Relaxed structures from a DFT study of Ge on Si's site next to interstitial F in Si (Fd-3m)

They can include metastable forms, forms that only their symmetry keeps from distorting, and reference structures, such as a clean host or a free molecule. Many lattices were held, and may come from another functional. Learned potentials proposed many of the starting structures, and made any amorphous part.

A supercell with the defect (1 F, 1 Ge and 215 Si atoms, charge +1), relaxed in r2SCAN:
217
Lattice="16.3327 0 0 0 0 16.3327 0 -16.3327 0" pbc="T T T"
Si 14.623 -2.373 0.353
Si 0.761 -4.845 0.644
Si 0.683 -15.666 0.688
Si 6.12 -15.65 0.682
Ge 11.476 -15.557 0.68
Si 3.4 -12.932 0.681
Si 8.805 -12.889 0.681
Si 14.294 -12.91 0.684
Si 0.686 -10.207 0.68
Si 6.118 -10.202 0.678
Si 11.566 -10.204 0.681
Si 3.427 -7.511 0.671
Si 8.848 -7.484 0.682
Si 14.297 -7.496 0.676
Si 6.124 -4.769 0.68
Si 11.581 -4.767 0.69
Si 3.412 -2.048 0.675
Si 8.826 -2.045 0.686
F 13.656 -1.389 1.429
Si 4.761 -14.288 2.042
Si 15.638 -14.288 2.035
Si 2.04 -11.571 2.042
Si 12.924 -11.559 2.046
Si 4.77 -8.853 2.045
Si 15.656 -8.85 2.041
Si 10.205 -8.844 2.043
Si 2.086 -6.168 2.044
Si 7.487 -6.123 2.042
Si 12.935 -6.139 2.038
Si 15.764 -3.516 2.029
Si 4.767 -3.406 2.041
Si 10.204 -3.389 2.037
Si 2.055 -0.685 2.037
Si 7.476 -0.674 2.047
Si 10.121 -14.204 2.095
Si 7.462 -11.545 2.051
Si 12.62 -0.37 2.398
Si 3.404 -15.651 3.404
Si 8.809 -15.636 3.426
Si 0.677 -12.935 3.402
Si 6.11 -12.921 3.408
Si 11.551 -12.891 3.425
Si 3.398 -10.207 3.404
Si 8.836 -10.194 3.408
Si 14.29 -10.205 3.406
Si 0.68 -7.487 3.402
Si 6.122 -7.482 3.404
Si 11.567 -7.488 3.405
Si 3.404 -4.764 3.402
Si 8.85 -4.762 3.403
Si 14.285 -4.766 3.387
Si 0.681 -2.036 3.385
Si 6.121 -2.041 3.406
Si 14.29 -15.542 3.519
Si 11.46 -2.043 3.518
Si 2.039 -14.293 4.762
Si 7.459 -14.275 4.783
Si 12.893 -14.213 4.842
Si 4.754 -11.563 4.769
Si 15.65 -11.568 4.764
Si 10.191 -11.542 4.784
Si 2.039 -8.846 4.765
Si 7.48 -8.837 4.769
Si 12.929 -8.844 4.766
Si 4.763 -6.122 4.765
Si 10.209 -6.123 4.763
Si 15.651 -6.12 4.76
Si 2.036 -3.401 4.76
Si 7.484 -3.4 4.765
Si 12.937 -3.393 4.77
Si 4.761 -0.68 4.766
Si 15.641 -0.688 4.769
Si 10.132 -0.646 4.841
Si 0.68 -15.655 6.122
Si 6.109 -15.649 6.137
Si 3.396 -12.929 6.127
Si 8.837 -12.921 6.135
Si 0.681 -10.209 6.123
Si 6.121 -10.205 6.127
Si 11.564 -10.192 6.138
Si 3.402 -7.486 6.123
Si 8.845 -7.48 6.127
Si 14.291 -7.483 6.123
Si 0.678 -4.762 6.122
Si 6.125 -4.764 6.124
Si 11.57 -4.764 6.123
Si 3.399 -2.042 6.122
Si 14.286 -2.038 6.139
Si 11.55 -15.636 6.161
Si 14.293 -12.888 6.168
Si 8.805 -2.044 6.167
Si 4.754 -14.286 7.492
Si 10.191 -14.275 7.51
Si 15.651 -14.292 7.487
Si 2.039 -11.568 7.486
Si 7.479 -11.562 7.493
Si 12.92 -11.544 7.511
Si 4.762 -8.845 7.486
Si 10.203 -8.836 7.493
Si 15.653 -8.847 7.481
Si 2.043 -6.125 7.48
Si 7.485 -6.122 7.486
Si 12.931 -6.124 7.485
Si 4.764 -3.402 7.481
Si 10.208 -3.401 7.487
Si 15.654 -3.404 7.487
Si 2.041 -0.681 7.484
Si 7.461 -0.672 7.51
Si 12.925 -0.675 7.496
Si 3.398 -15.653 8.848
Si 0.681 -12.933 8.846
Si 3.403 -10.21 8.846
Si 0.685 -7.491 8.838
Si 6.126 -7.487 8.846
Si 11.568 -7.481 8.849
Si 3.407 -4.768 8.839
Si 8.848 -4.765 8.847
Si 14.292 -4.766 8.845
Si 0.683 -2.043 8.845
Si 8.835 -15.649 8.861
Si 14.29 -15.649 8.851
Si 6.121 -12.929 8.851
Si 11.564 -12.92 8.862
Si 8.845 -10.205 8.851
Si 14.294 -10.2 8.854
Si 6.117 -2.044 8.853
Si 11.566 -2.042 8.851
Si 2.042 -14.29 10.207
Si 7.48 -14.286 10.217
Si 12.93 -14.288 10.21
Si 4.763 -11.568 10.21
Si 10.203 -11.562 10.218
Si 15.653 -11.572 10.205
Si 2.043 -8.85 10.204
Si 7.485 -8.845 10.21
Si 12.928 -8.849 10.203
Si 4.767 -6.126 10.204
Si 10.207 -6.124 10.208
Si 15.657 -6.133 10.195
Si 2.051 -3.406 10.195
Si 7.489 -3.402 10.206
Si 12.931 -3.406 10.204
Si 4.767 -0.678 10.202
Si 10.205 -0.68 10.21
Si 15.656 -0.681 10.204
Si 14.3 -7.506 11.549
Si 0.695 -4.779 11.547
Si 3.424 -2.05 11.548
Si 0.683 -15.654 11.565
Si 6.12 -15.653 11.571
Si 11.567 -15.651 11.566
Si 3.404 -12.933 11.569
Si 8.845 -12.929 11.576
Si 14.292 -12.931 11.57
Si 0.685 -10.217 11.563
Si 6.126 -10.21 11.569
Si 11.569 -10.203 11.572
Si 3.409 -7.492 11.563
Si 8.849 -7.487 11.569
Si 6.133 -4.769 11.564
Si 11.571 -4.766 11.566
Si 8.847 -2.042 11.57
Si 14.296 -2.047 11.56
Si 4.763 -14.29 12.932
Si 10.21 -14.293 12.932
Si 15.657 -14.292 12.928
Si 2.044 -11.574 12.928
Si 7.486 -11.568 12.934
Si 12.932 -11.566 12.927
Si 15.657 -8.86 12.919
Si 4.768 -8.85 12.928
Si 10.208 -8.845 12.933
Si 12.929 -6.161 12.894
Si 2.05 -6.133 12.921
Si 7.492 -6.126 12.928
Si 4.777 -3.406 12.919
Si 10.209 -3.405 12.929
Si 15.669 -3.417 12.898
Si 2.081 -0.678 12.892
Si 7.484 -0.681 12.927
Si 12.934 -0.683 12.915
Si 14.325 -4.832 14.224
Si 0.752 -2.074 14.221
Si 3.404 -15.654 14.292
Si 8.845 -15.656 14.288
Si 14.292 -15.664 14.279
Si 0.68 -12.931 14.292
Si 6.126 -12.933 14.292
Si 11.572 -12.929 14.287
Si 3.409 -10.217 14.286
Si 8.85 -10.21 14.292
Si 14.292 -10.209 14.288
Si 0.696 -7.51 14.275
Si 6.134 -7.492 14.287
Si 11.57 -7.486 14.293
Si 3.426 -4.78 14.275
Si 8.848 -4.763 14.293
Si 6.126 -2.043 14.289
Si 11.581 -2.041 14.279
Si 12.962 -14.267 15.641
Si 15.659 -11.562 15.65
Si 2.053 -8.859 15.647
Si 12.931 -8.85 15.649
Si 15.67 -6.159 15.635
Si 4.776 -6.136 15.647
Si 12.931 -3.5 15.555
Si 2.076 -3.419 15.634
Si 4.767 -0.681 15.649
Si 10.184 -0.711 15.644
Si 15.752 -0.684 15.55
Si 2.037 -14.293 15.653
Si 7.485 -14.293 15.655
Si 4.765 -11.573 15.652
Si 10.21 -11.568 15.655
Si 7.49 -8.848 15.652
Si 10.21 -6.12 15.655
Si 7.48 -3.408 15.65
